Relaxed structures from a DFT study of Mg in place of Al at the 180° domain wall on (21-30) in wurtzite AlN

They can include metastable forms and reference structures, such as a clean host or a free molecule. Learned potentials proposed many of the starting structures, and made any amorphous part.

The defect with the wall at one place (Al107MgN108, charge -1), relaxed in r2SCAN+rVV10:
216
Lattice="10.0516 0 0 0 8.0474 0 -0.0002 2.8696 26.946" pbc="T T T"
N 2.687 0.238 0.368
Al 4.589 0.25 0.375
N 7.713 0.238 0.369
Al 9.615 0.25 0.375
N 0.173 1.942 0.701
Al 2.076 1.928 0.705
N 5.199 1.942 0.703
Al 7.101 1.929 0.706
N 2.681 5.418 1.372
Al 4.59 5.421 1.383
N 7.706 5.418 1.372
Al 9.616 5.422 1.381
N 0.186 7.134 1.67
Al 2.062 7.127 1.664
N 5.211 7.133 1.672
Al 7.087 7.127 1.665
N 2.695 2.539 2.336
Al 4.576 2.537 2.336
N 7.72 2.54 2.337
Al 9.601 2.538 2.334
N 0.182 4.254 2.666
Al 2.064 4.259 2.666
N 5.208 4.254 2.671
Al 7.09 4.259 2.667
N 2.688 7.709 3.325
Al 4.577 7.712 3.337
N 7.713 7.71 3.325
Al 9.603 7.712 3.334
N 0.175 1.387 3.657
Al 2.066 1.384 3.667
N 5.201 1.387 3.661
Al 7.092 1.385 3.668
N 2.689 4.831 4.323
Al 4.578 4.831 4.336
N 7.713 4.832 4.325
Al 9.603 4.833 4.328
N 0.175 6.557 4.647
Al 2.067 6.557 4.657
N 5.201 6.557 4.652
Al 7.093 6.558 4.658
N 2.689 1.959 5.317
Al 4.579 1.958 5.328
N 7.714 1.96 5.319
Al 9.606 1.959 5.323
N 0.177 3.683 5.638
Al 2.067 3.683 5.657
N 5.202 3.682 5.652
Al 7.091 3.683 5.659
N 2.69 7.131 6.309
Al 4.58 7.131 6.322
N 7.715 7.132 6.31
Al 9.606 7.132 6.317
N 0.177 0.806 6.636
N 5.203 0.807 6.645
Al 2.067 0.807 6.652
Al 7.094 0.809 6.655
N 2.693 4.256 7.306
Al 4.583 4.255 7.324
N 7.713 4.258 7.309
Al 9.606 4.258 7.305
N 0.178 5.979 7.626
Al 2.067 5.98 7.644
N 5.203 5.983 7.638
Al 7.092 5.983 7.646
N 2.692 1.379 8.3
Al 4.582 1.382 8.316
N 7.719 1.38 8.304
Al 9.613 1.383 8.309
N 0.178 3.11 8.603
Al 2.066 3.103 8.642
N 5.208 3.103 8.638
Al 7.098 3.104 8.648
Al 9.607 6.544 9.303
N 2.699 6.557 9.291
Al 4.579 6.554 9.314
N 7.723 6.559 9.294
N 0.184 8.254 9.604
Al 2.063 8.274 9.641
N 5.214 8.273 9.63
Al 7.096 8.278 9.647
N 2.714 3.684 10.282
Al 4.581 3.686 10.316
N 7.731 3.685 10.296
Al 9.617 3.68 10.295
N 0.174 5.397 10.591
Al 2.081 5.388 10.598
N 5.199 5.397 10.597
Al 7.11 5.396 10.601
Al 9.63 8.887 11.25
N 2.701 8.865 11.254
Al 4.593 8.887 11.274
N 7.716 8.873 11.267
N 0.217 2.496 11.482
Al 2.074 2.516 11.598
N 5.22 2.527 11.598
Al 7.121 2.523 11.616
N 2.179 5.985 12.342
N 7.192 5.995 12.344
Al 0.268 6.001 12.361
Al 5.3 6.002 12.355
Al 2.777 7.68 12.681
N 4.684 7.691 12.684
Al 7.829 7.679 12.686
N 9.727 7.708 12.669
N 2.313 3.098 13.312
Mg 0.223 3.109 13.363
Al 5.27 3.116 13.361
N 7.202 3.119 13.369
Al 2.803 4.811 13.632
N 4.689 4.847 13.658
Al 7.823 4.842 13.653
N 9.654 4.947 13.676
Al 0.271 8.277 14.331
N 2.163 8.277 14.323
Al 5.309 8.276 14.318
N 7.183 8.271 14.321
Al 2.797 1.956 14.631
N 4.691 1.94 14.671
Al 7.818 1.946 14.665
N 9.652 1.867 14.759
Al 0.272 5.405 15.309
N 2.172 5.4 15.31
Al 5.303 5.41 15.319
N 7.182 5.41 15.331
Al 2.783 7.124 15.641
Al 7.827 7.127 15.647
N 4.675 7.131 15.656
N 9.712 7.12 15.679
Al 0.27 2.51 16.32
N 2.169 2.523 16.315
Al 5.302 2.527 16.318
N 7.181 2.531 16.335
Al 2.782 4.249 16.628
N 4.675 4.253 16.647
Al 7.818 4.253 16.635
N 9.709 4.246 16.652
Al 0.277 7.706 17.313
N 2.17 7.702 17.315
Al 5.304 7.704 17.303
N 7.195 7.707 17.315
Al 2.789 9.427 17.633
Al 7.824 9.43 17.64
N 4.679 9.425 17.653
N 9.711 9.424 17.682
Al 0.279 4.827 18.296
N 2.171 4.828 18.305
Al 5.306 4.828 18.294
N 7.196 4.83 18.31
N 9.71 6.55 18.649
Al 2.793 6.552 18.628
N 4.685 6.552 18.64
Al 7.82 6.554 18.629
Al 0.284 10.004 19.312
N 2.175 10.002 19.309
Al 5.307 10.002 19.297
N 7.197 10.002 19.311
Al 2.795 3.68 19.622
N 4.686 3.68 19.634
Al 7.821 3.68 19.624
N 9.712 3.681 19.641
Al 0.282 7.128 20.294
N 2.174 7.128 20.299
Al 5.309 7.128 20.289
N 7.199 7.129 20.3
Al 2.797 8.852 20.624
N 4.687 8.851 20.634
Al 7.823 8.853 20.625
N 9.713 8.851 20.645
Al 0.284 4.256 21.287
N 2.175 4.255 21.292
Al 5.309 4.254 21.284
N 7.2 4.255 21.293
Al 2.797 5.978 21.616
N 4.687 5.978 21.625
Al 7.823 5.978 21.617
N 9.713 5.978 21.629
Al 0.283 9.427 22.292
N 2.176 9.427 22.293
Al 5.309 9.427 22.286
N 7.2 9.428 22.294
Al 2.798 3.106 22.608
N 4.688 3.106 22.618
Al 7.824 3.106 22.609
N 9.714 3.107 22.621
Al 0.284 6.554 23.279
N 2.175 6.55 23.283
Al 5.31 6.553 23.276
N 7.2 6.551 23.283
Al 2.799 8.273 23.608
N 4.688 8.275 23.618
Al 7.824 8.273 23.608
N 9.714 8.275 23.622
Al 0.286 3.679 24.278
N 2.168 3.684 24.273
Al 5.312 3.678 24.276
N 7.194 3.684 24.273
Al 2.8 5.4 24.608
N 4.681 5.398 24.606
Al 7.826 5.4 24.608
N 9.707 5.398 24.608
Al 0.288 8.858 25.281
N 2.164 8.852 25.272
Al 5.314 8.858 25.279
N 7.19 8.852 25.273
Al 2.786 10.564 25.561
N 4.695 10.567 25.571
Al 7.811 10.564 25.561
N 9.721 10.567 25.572
Al 0.274 6.01 26.238
N 2.177 5.996 26.241
Al 5.3 6.009 26.238
N 7.202 5.996 26.241
Al 2.787 7.688 26.569
N 4.689 7.7 26.575
Al 7.812 7.688 26.569
N 9.713 7.7 26.574

The defect with the wall at one place (Al107MgN108, charge -1), relaxed in r2SCAN+rVV10:
216
Lattice="10.0516 0 0 0 8.0474 0 -0.0002 2.8696 26.946" pbc="T T T"
N 2.687 0.238 0.369
Al 4.589 0.25 0.375
N 7.713 0.238 0.369
Al 9.615 0.25 0.375
N 0.173 1.942 0.702
Al 2.076 1.928 0.706
N 5.198 1.942 0.703
Al 7.101 1.929 0.706
N 2.681 5.419 1.371
Al 4.59 5.421 1.382
N 7.706 5.419 1.371
Al 9.615 5.422 1.38
N 0.185 7.134 1.67
Al 2.061 7.127 1.665
N 5.211 7.134 1.672
Al 7.087 7.127 1.665
N 2.694 2.539 2.337
Al 4.575 2.538 2.336
N 7.719 2.54 2.337
Al 9.601 2.538 2.334
N 0.181 4.255 2.665
Al 2.063 4.26 2.666
N 5.207 4.254 2.67
Al 7.089 4.26 2.666
N 2.687 7.71 3.325
Al 4.576 7.712 3.337
N 7.712 7.71 3.325
Al 9.602 7.713 3.335
N 0.174 1.387 3.657
Al 2.065 1.384 3.667
N 5.2 1.387 3.661
Al 7.091 1.385 3.667
N 2.687 4.832 4.322
Al 4.576 4.832 4.334
N 7.712 4.833 4.322
Al 9.602 4.834 4.327
N 0.173 6.558 4.648
Al 2.066 6.558 4.658
N 5.199 6.558 4.653
Al 7.092 6.559 4.658
N 2.687 1.958 5.318
Al 4.578 1.959 5.328
N 7.713 1.959 5.319
Al 9.604 1.959 5.323
N 0.175 3.683 5.635
N 5.2 3.682 5.649
Al 2.065 3.683 5.655
Al 7.089 3.683 5.655
N 2.687 7.132 6.311
Al 4.577 7.132 6.322
N 7.713 7.133 6.309
Al 9.604 7.133 6.318
N 0.175 0.808 6.638
N 5.201 0.809 6.646
Al 2.065 0.809 6.654
Al 7.092 0.809 6.656
N 2.691 4.257 7.301
Al 4.579 4.256 7.319
N 7.711 4.259 7.303
Al 9.602 4.258 7.3
N 0.175 5.976 7.626
Al 2.066 5.979 7.647
N 5.2 5.982 7.638
Al 7.09 5.982 7.646
N 2.689 1.383 8.304
Al 4.581 1.383 8.319
N 7.717 1.384 8.305
Al 9.612 1.383 8.314
N 0.176 3.115 8.599
Al 2.063 3.11 8.64
N 5.206 3.108 8.632
Al 7.095 3.109 8.643
Al 9.606 6.544 9.299
N 2.689 6.551 9.295
Al 4.577 6.556 9.308
N 7.713 6.553 9.292
N 0.176 8.255 9.608
Al 2.063 8.274 9.638
N 5.206 8.278 9.633
Al 7.096 8.278 9.641
N 2.707 3.691 10.279
Al 4.58 3.681 10.308
N 7.725 3.69 10.288
Al 9.616 3.676 10.288
N 0.181 5.404 10.623
Al 2.064 5.399 10.643
N 5.207 5.403 10.623
Al 7.088 5.404 10.633
N 2.71 8.846 11.283
Al 4.577 8.866 11.307
N 7.729 8.855 11.292
Al 9.614 8.862 11.285
N 0.208 2.485 11.47
Al 2.071 2.519 11.586
N 5.214 2.523 11.588
Al 7.123 2.527 11.603
N 2.694 6.004 12.264
Al 4.595 6.016 12.268
N 7.69 6.005 12.253
Al 9.606 6.023 12.273
N 0.177 7.716 12.592
Al 2.074 7.697 12.595
N 5.198 7.71 12.599
Al 7.101 7.696 12.598
Mg 0.226 3.109 13.349
N 2.3 3.092 13.305
Al 5.278 3.12 13.35
N 7.2 3.111 13.36
Al 2.788 4.788 13.669
N 4.706 4.829 13.68
Al 7.818 4.816 13.688
N 9.674 4.923 13.71
Al 0.26 8.279 14.368
N 2.181 8.28 14.352
Al 5.293 8.285 14.36
N 7.193 8.275 14.356
Al 2.8 1.951 14.623
N 4.687 1.948 14.665
Al 7.824 1.939 14.658
N 9.653 1.872 14.753
Al 0.283 5.404 15.312
N 2.172 5.402 15.318
Al 5.309 5.409 15.314
N 7.181 5.412 15.336
Al 2.79 7.124 15.64
Al 7.833 7.126 15.644
N 4.673 7.124 15.66
N 9.711 7.114 15.686
Al 0.274 2.514 16.317
N 2.173 2.526 16.311
Al 5.305 2.532 16.315
N 7.185 2.534 16.33
Al 2.788 4.248 16.635
Al 7.823 4.252 16.64
N 9.712 4.247 16.659
N 4.679 4.255 16.65
Al 0.282 7.705 17.319
N 2.173 7.7 17.317
Al 5.31 7.702 17.307
N 7.199 7.704 17.317
Al 2.791 9.427 17.63
N 4.683 9.425 17.648
Al 7.825 9.429 17.636
N 9.714 9.424 17.679
Al 0.282 4.826 18.3
N 2.174 4.828 18.309
Al 5.309 4.828 18.296
N 7.199 4.83 18.312
Al 2.796 6.552 18.63
N 4.688 6.552 18.643
Al 7.824 6.554 18.631
N 9.713 6.549 18.652
Al 0.286 10.003 19.31
N 2.177 10.002 19.307
Al 5.31 10.001 19.295
N 7.199 10.002 19.309
Al 2.798 3.679 19.624
N 4.688 3.679 19.635
Al 7.824 3.679 19.626
N 9.714 3.68 19.643
Al 0.285 7.128 20.296
N 2.176 7.128 20.301
Al 5.312 7.128 20.291
N 7.202 7.129 20.302
Al 2.799 8.852 20.623
N 4.689 8.851 20.634
Al 7.825 8.853 20.625
N 9.715 8.851 20.644
Al 0.286 4.255 21.289
N 2.177 4.254 21.293
Al 5.311 4.253 21.285
N 7.202 4.255 21.294
Al 2.799 5.978 21.618
N 4.689 5.977 21.625
Al 7.825 5.978 21.618
N 9.715 5.978 21.63
Al 0.285 9.427 22.292
N 2.177 9.427 22.292
Al 5.31 9.427 22.286
N 7.202 9.428 22.293
Al 2.8 3.105 22.609
N 4.689 3.106 22.619
Al 7.826 3.105 22.61
N 9.715 3.106 22.622
Al 0.285 6.553 23.28
N 2.176 6.55 23.284
Al 5.311 6.553 23.277
N 7.202 6.55 23.284
Al 2.8 8.273 23.608
N 4.69 8.275 23.618
Al 7.826 8.273 23.608
N 9.715 8.275 23.622
Al 0.287 3.679 24.279
N 2.169 3.683 24.273
Al 5.313 3.678 24.276
N 7.195 3.683 24.274
Al 2.801 5.4 24.609
N 4.682 5.398 24.607
Al 7.827 5.4 24.609
N 9.708 5.398 24.608
Al 0.289 8.858 25.281
N 2.165 8.852 25.272
Al 5.315 8.858 25.279
N 7.19 8.852 25.272
Al 2.786 10.564 25.561
N 4.696 10.567 25.572
Al 7.812 10.564 25.561
N 9.721 10.567 25.572
Al 0.275 6.01 26.239
N 2.177 5.996 26.241
Al 5.3 6.009 26.238
N 7.203 5.996 26.241
Al 2.787 7.688 26.568
N 4.689 7.7 26.574
Al 7.812 7.688 26.568
N 9.714 7.7 26.574

The defect with the wall at one place (Al107MgN108, charge -1), relaxed in r2SCAN+rVV10:
216
Lattice="10.0516 0 0 0 8.0474 0 -0.0002 2.8696 26.946" pbc="T T T"
N 2.692 0.238 0.371
Al 4.594 0.25 0.377
N 7.717 0.238 0.371
Al 9.619 0.25 0.377
N 0.178 1.942 0.703
Al 2.08 1.929 0.707
N 5.203 1.942 0.704
Al 7.106 1.929 0.707
N 2.685 5.419 1.373
Al 4.594 5.421 1.384
N 7.71 5.419 1.373
Al 9.62 5.422 1.382
N 0.19 7.134 1.672
Al 2.066 7.127 1.667
N 5.215 7.134 1.674
Al 7.091 7.127 1.667
N 2.698 2.54 2.338
Al 4.579 2.538 2.337
N 7.724 2.54 2.338
Al 9.605 2.539 2.335
N 0.186 4.255 2.667
Al 2.068 4.26 2.667
N 5.211 4.255 2.671
Al 7.093 4.26 2.668
N 2.691 7.71 3.327
Al 4.581 7.712 3.339
N 7.717 7.71 3.327
Al 9.607 7.713 3.336
N 0.179 1.388 3.658
Al 2.069 1.385 3.668
N 5.204 1.388 3.662
Al 7.095 1.385 3.668
N 2.692 4.833 4.324
Al 4.581 4.833 4.335
N 7.717 4.833 4.325
Al 9.606 4.834 4.33
N 0.178 6.558 4.65
Al 2.07 6.559 4.66
N 5.204 6.558 4.654
Al 7.096 6.558 4.66
N 2.692 1.961 5.319
Al 4.582 1.96 5.328
N 7.717 1.96 5.319
Al 9.608 1.96 5.323
N 0.179 3.684 5.639
Al 2.069 3.685 5.658
N 5.205 3.684 5.651
Al 7.094 3.684 5.659
N 2.692 7.134 6.312
Al 4.582 7.133 6.324
N 7.717 7.132 6.313
Al 9.609 7.134 6.32
N 0.18 0.809 6.637
N 5.205 0.809 6.645
Al 2.069 0.81 6.654
Al 7.096 0.81 6.655
N 2.695 4.26 7.305
Al 4.583 4.258 7.319
N 7.716 4.259 7.307
Al 9.606 4.26 7.304
N 0.18 5.98 7.63
Al 2.07 5.983 7.65
N 5.205 5.983 7.641
Al 7.095 5.982 7.652
N 2.693 1.387 8.303
Al 4.584 1.385 8.315
N 7.721 1.383 8.302
Al 9.614 1.385 8.309
N 0.179 3.114 8.604
Al 2.067 3.112 8.645
N 5.211 3.108 8.631
Al 7.102 3.108 8.65
Al 9.611 6.548 9.304
N 2.696 6.559 9.298
Al 4.587 6.557 9.314
N 7.718 6.553 9.301
N 0.18 8.263 9.606
Al 2.066 8.283 9.639
N 5.211 8.281 9.627
Al 7.1 8.281 9.639
N 2.709 3.693 10.283
Al 4.59 3.687 10.3
N 7.72 3.678 10.299
Al 9.62 3.675 10.29
N 0.18 5.407 10.623
Al 2.07 5.405 10.635
N 5.214 5.408 10.631
Al 7.104 5.4 10.641
N 2.713 8.853 11.286
Al 4.585 8.854 11.3
N 7.725 8.856 11.287
Al 9.616 8.867 11.279
N 0.238 2.493 11.493
Al 2.071 2.53 11.613
N 5.201 2.527 11.61
Al 7.092 2.527 11.651
N 2.714 5.992 12.281
Al 4.581 5.995 12.303
N 7.726 5.977 12.297
Al 9.611 5.997 12.308
N 0.166 7.718 12.579
Al 2.07 7.698 12.583
N 5.205 7.702 12.591
Al 7.117 7.695 12.595
N 2.689 3.131 13.255
Al 4.611 3.136 13.265
N 7.591 3.094 13.299
Mg 9.668 3.129 13.257
Al 2.077 4.836 13.593
N 5.185 4.844 13.603
Al 7.103 4.801 13.601
N 0.222 4.945 13.613
N 2.173 8.274 14.343
Al 5.301 8.296 14.346
Al 0.259 8.273 14.357
N 7.194 8.267 14.355
Al 2.768 1.931 14.666
N 4.672 1.934 14.682
Al 7.826 1.92 14.68
N 9.685 1.857 14.772
Al 0.289 5.413 15.357
N 2.211 5.41 15.368
Al 5.29 5.419 15.353
N 7.196 5.412 15.36
Al 2.802 7.125 15.638
Al 7.832 7.116 15.64
N 4.678 7.135 15.655
N 9.703 7.109 15.678
Al 0.278 2.513 16.32
N 2.168 2.532 16.324
Al 5.313 2.529 16.303
N 7.186 2.529 16.333
Al 2.804 4.248 16.644
Al 7.827 4.247 16.632
N 4.685 4.246 16.657
N 9.711 4.242 16.66
Al 0.283 7.708 17.314
N 2.175 7.706 17.315
Al 5.315 7.708 17.306
N 7.203 7.703 17.317
Al 2.797 9.427 17.638
N 4.687 9.428 17.649
Al 7.828 9.426 17.64
N 9.716 9.424 17.684
Al 0.287 4.823 18.304
N 2.178 4.825 18.317
Al 5.318 4.825 18.302
N 7.206 4.825 18.312
N 9.719 6.548 18.648
Al 2.798 6.552 18.627
N 4.692 6.551 18.638
Al 7.827 6.551 18.629
Al 0.29 10.001 19.314
N 2.182 10.002 19.312
Al 5.314 10.001 19.296
N 7.203 10.001 19.312
Al 2.803 3.679 19.63
N 4.693 3.678 19.638
Al 7.828 3.677 19.627
N 9.718 3.678 19.646
Al 0.289 7.127 20.295
N 2.181 7.127 20.3
Al 5.316 7.127 20.289
N 7.206 7.126 20.301
N 9.719 8.848 20.646
Al 2.804 8.85 20.626
N 4.694 8.85 20.634
Al 7.829 8.85 20.626
Al 0.29 4.254 21.292
N 2.181 4.254 21.298
Al 5.317 4.252 21.287
N 7.206 4.253 21.296
Al 2.803 5.978 21.619
N 4.694 5.977 21.625
Al 7.829 5.977 21.619
N 9.719 5.977 21.63
Al 0.289 9.426 22.294
N 2.182 9.426 22.295
Al 5.315 9.425 22.287
N 7.206 9.426 22.295
Al 2.805 3.104 22.613
N 4.694 3.104 22.62
Al 7.83 3.104 22.612
N 9.719 3.105 22.624
N 2.181 6.55 23.285
N 7.206 6.549 23.284
Al 0.29 6.553 23.28
Al 5.316 6.552 23.277
Al 2.805 8.272 23.61
N 4.694 8.274 23.619
Al 7.83 8.272 23.61
N 9.719 8.274 23.624
Al 0.291 3.678 24.28
N 2.173 3.683 24.276
Al 5.317 3.677 24.278
N 7.199 3.682 24.276
Al 2.806 5.399 24.61
N 4.687 5.397 24.607
Al 7.831 5.399 24.61
N 9.712 5.397 24.609
Al 0.293 8.858 25.283
N 2.169 8.851 25.274
Al 5.319 8.857 25.28
N 7.194 8.851 25.274
Al 2.791 10.563 25.564
N 4.7 10.566 25.573
Al 7.816 10.563 25.563
N 9.725 10.566 25.574
Al 0.279 6.009 26.24
N 2.182 5.996 26.242
Al 5.304 6.009 26.239
N 7.207 5.995 26.242
Al 2.792 7.688 26.57
N 4.693 7.699 26.576
Al 7.816 7.687 26.57
N 9.718 7.699 26.576

The defect with the wall at one place (Al107MgN108, charge -1), relaxed in r2SCAN+rVV10:
216
Lattice="10.0516 0 0 0 8.0474 0 -0.0002 2.8696 26.946" pbc="T T T"
N 2.692 0.238 0.371
Al 4.593 0.25 0.377
N 7.717 0.238 0.37
Al 9.619 0.25 0.376
N 0.177 1.942 0.703
Al 2.08 1.929 0.708
N 5.203 1.942 0.704
Al 7.105 1.928 0.707
N 2.685 5.418 1.374
Al 4.594 5.421 1.385
N 7.709 5.418 1.373
Al 9.619 5.422 1.383
N 0.189 7.134 1.671
Al 2.065 7.127 1.667
N 5.215 7.134 1.673
Al 7.091 7.127 1.666
N 2.697 2.539 2.339
Al 4.578 2.538 2.338
N 7.723 2.539 2.338
Al 9.604 2.538 2.336
N 0.185 4.254 2.668
Al 2.067 4.259 2.669
N 5.21 4.254 2.672
Al 7.092 4.259 2.668
N 2.69 7.709 3.327
Al 4.58 7.712 3.339
N 7.715 7.709 3.326
Al 9.605 7.712 3.336
N 0.178 1.387 3.659
Al 2.068 1.384 3.669
N 5.203 1.387 3.663
Al 7.094 1.384 3.668
N 2.69 4.832 4.326
Al 4.579 4.832 4.336
N 7.715 4.832 4.325
Al 9.605 4.833 4.331
N 0.177 6.557 4.65
Al 2.069 6.558 4.66
N 5.202 6.557 4.654
Al 7.095 6.558 4.659
N 2.69 1.959 5.321
Al 4.58 1.958 5.329
N 7.715 1.959 5.319
Al 9.607 1.959 5.325
N 0.177 3.682 5.641
Al 2.067 3.683 5.66
N 5.203 3.682 5.652
Al 7.092 3.683 5.658
N 2.69 7.132 6.312
Al 4.58 7.131 6.323
N 7.715 7.132 6.311
Al 9.607 7.132 6.319
N 0.178 0.808 6.639
N 5.203 0.808 6.646
Al 2.067 0.809 6.657
Al 7.094 0.808 6.655
N 2.692 4.257 7.308
Al 4.581 4.256 7.321
N 7.714 4.257 7.305
Al 9.605 4.258 7.307
N 0.178 5.978 7.628
Al 2.068 5.98 7.649
N 5.203 5.981 7.638
Al 7.093 5.981 7.648
N 2.691 1.384 8.306
Al 4.581 1.383 8.318
N 7.719 1.382 8.302
Al 9.612 1.383 8.312
N 0.177 3.112 8.609
Al 2.064 3.109 8.65
N 5.208 3.106 8.635
Al 7.099 3.107 8.647
Al 9.608 6.547 9.301
N 2.694 6.556 9.296
Al 4.583 6.554 9.31
N 7.716 6.553 9.295
N 0.178 8.261 9.61
Al 2.065 8.279 9.644
N 5.208 8.277 9.629
Al 7.099 8.279 9.641
N 2.704 3.69 10.291
Al 4.585 3.683 10.306
N 7.718 3.681 10.294
Al 9.619 3.672 10.3
N 0.178 5.408 10.619
Al 2.066 5.406 10.635
N 5.211 5.408 10.628
Al 7.101 5.404 10.635
N 2.704 8.842 11.291
Al 4.584 8.851 11.297
N 7.717 8.852 11.287
Al 9.618 8.866 11.281
N 0.227 2.496 11.515
Al 2.067 2.524 11.621
N 5.188 2.526 11.618
Al 7.086 2.529 11.634
N 2.706 5.989 12.28
Al 4.579 5.985 12.296
N 7.721 5.985 12.287
Al 9.613 5.986 12.302
N 0.178 7.717 12.608
Al 2.058 7.701 12.628
N 5.22 7.702 12.621
Al 7.103 7.704 12.628
N 2.7 3.103 13.292
Al 4.583 3.111 13.301
N 7.601 3.101 13.289
Mg 9.606 3.103 13.305
Al 2.073 4.827 13.585
N 5.172 4.835 13.597
Al 7.093 4.812 13.58
N 0.213 4.927 13.603
N 2.703 8.284 14.256
Al 4.594 8.304 14.257
N 7.707 8.288 14.269
Al 9.623 8.295 14.268
Al 2.073 1.93 14.599
N 5.179 1.946 14.613
Al 7.092 1.94 14.585
N 0.22 1.863 14.686
Al 0.287 5.421 15.341
Al 5.292 5.419 15.343
N 7.191 5.404 15.345
N 2.201 5.407 15.36
Al 2.792 7.101 15.673
N 4.697 7.115 15.684
Al 7.811 7.091 15.673
N 9.702 7.096 15.698
Al 0.291 2.527 16.361
N 2.212 2.547 16.365
Al 5.293 2.539 16.353
N 7.201 2.535 16.353
Al 7.835 4.242 16.62
Al 2.814 4.252 16.64
N 9.711 4.247 16.652
N 4.688 4.257 16.658
Al 0.287 7.713 17.3
N 2.172 7.713 17.318
Al 5.32 7.708 17.305
N 7.198 7.708 17.32
Al 2.807 9.43 17.641
Al 7.831 9.429 17.634
N 4.688 9.42 17.661
N 9.71 9.424 17.676
Al 0.29 4.833 18.299
N 2.18 4.835 18.315
Al 5.323 4.835 18.303
N 7.212 4.831 18.304
Al 2.8 6.557 18.633
N 4.693 6.556 18.644
Al 7.832 6.553 18.631
N 9.722 6.557 18.646
Al 0.292 10.002 19.312
N 2.182 10.002 19.316
Al 5.319 10.002 19.305
N 7.207 10.002 19.311
Al 2.803 3.682 19.625
N 4.696 3.68 19.635
Al 7.831 3.68 19.621
N 9.721 3.682 19.638
Al 0.291 7.13 20.293
N 2.183 7.132 20.303
Al 5.317 7.129 20.293
N 7.208 7.129 20.301
Al 2.805 8.854 20.63
N 4.695 8.853 20.639
Al 7.831 8.853 20.626
N 9.721 8.852 20.644
Al 0.292 4.256 21.287
N 2.183 4.256 21.296
Al 5.318 4.255 21.286
N 7.208 4.255 21.292
Al 2.804 5.979 21.619
N 4.695 5.978 21.627
Al 7.831 5.978 21.618
N 9.721 5.979 21.628
Al 0.29 9.428 22.293
N 2.182 9.428 22.298
Al 5.316 9.428 22.29
N 7.208 9.428 22.295
Al 2.805 3.107 22.612
N 4.695 3.107 22.62
Al 7.831 3.106 22.61
N 9.721 3.107 22.621
Al 0.29 6.554 23.279
N 2.182 6.551 23.285
Al 5.316 6.553 23.278
N 7.207 6.55 23.284
Al 2.805 8.273 23.611
N 4.695 8.275 23.621
Al 7.831 8.273 23.61
N 9.72 8.275 23.622
Al 0.292 3.679 24.279
N 2.174 3.684 24.276
Al 5.318 3.679 24.278
N 7.2 3.684 24.274
Al 2.806 5.4 24.61
N 4.687 5.398 24.608
Al 7.832 5.4 24.61
N 9.713 5.399 24.608
Al 0.294 8.858 25.282
N 2.17 8.852 25.275
Al 5.319 8.858 25.282
N 7.195 8.851 25.274
Al 2.791 10.564 25.564
N 4.7 10.567 25.573
Al 7.816 10.564 25.562
N 9.726 10.567 25.573
Al 0.279 6.01 26.24
N 2.182 5.996 26.243
Al 5.304 6.009 26.24
N 7.207 5.996 26.242
Al 2.791 7.688 26.571
N 4.693 7.7 26.577
Al 7.816 7.688 26.57
N 9.718 7.7 26.576
